Relaxed point defects in RuB (P-6m2)

Each is one defect in a periodic cell, named by the atoms that it adds and removes. Nearby atoms may have rearranged, and its site needn't be the most stable one. Unless it was free, the lattice is the bulk crystal's, which may come from another functional.

One interstitial H atom (B16HRu16), relaxed in r2SCAN with the lattice free:
33
Lattice="-4.3099 2.4883 -5.6784 4.3095 -2.4881 -5.678 1.4373 -7.4635 0.0002" pbc="T T T"
B 1.4 -5.792 -9.905
B -0.006 -3.326 -9.919
Ru -0.003 -4.981 -8.497
Ru 2.877 -4.982 -8.512
Ru -1.434 -2.496 -8.499
Ru 1.439 -2.501 -8.503
Ru 0 -0.012 -8.512
B 1.456 -5.824 -7.101
B 0.023 -3.311 -7.092
B 2.864 -3.336 -7.096
B -1.432 -0.823 -7.096
B 1.436 -0.834 -7.092
B -2.874 1.625 -7.092
Ru 4.299 -7.465 -5.665
Ru 0.035 -5.003 -5.664
Ru 2.877 -4.988 -5.668
Ru -1.434 -2.461 -5.665
Ru 1.448 -2.49 -5.665
Ru 4.281 -2.515 -5.664
Ru -2.873 -0.021 -5.666
Ru 0.006 -0.008 -5.668
H -1.432 -4.157 -5.354
B 1.454 -5.823 -4.239
B 0.037 -3.306 -4.231
B 2.866 -3.336 -4.241
B -1.431 -0.825 -4.242
B 1.435 -0.832 -4.241
B -2.871 1.61 -4.231
Ru 0.004 -4.985 -2.831
Ru 1.442 -2.496 -2.825
Ru 0.002 -0.01 -2.821
B 1.415 -5.8 -1.418
B -0.003 -3.327 -1.413
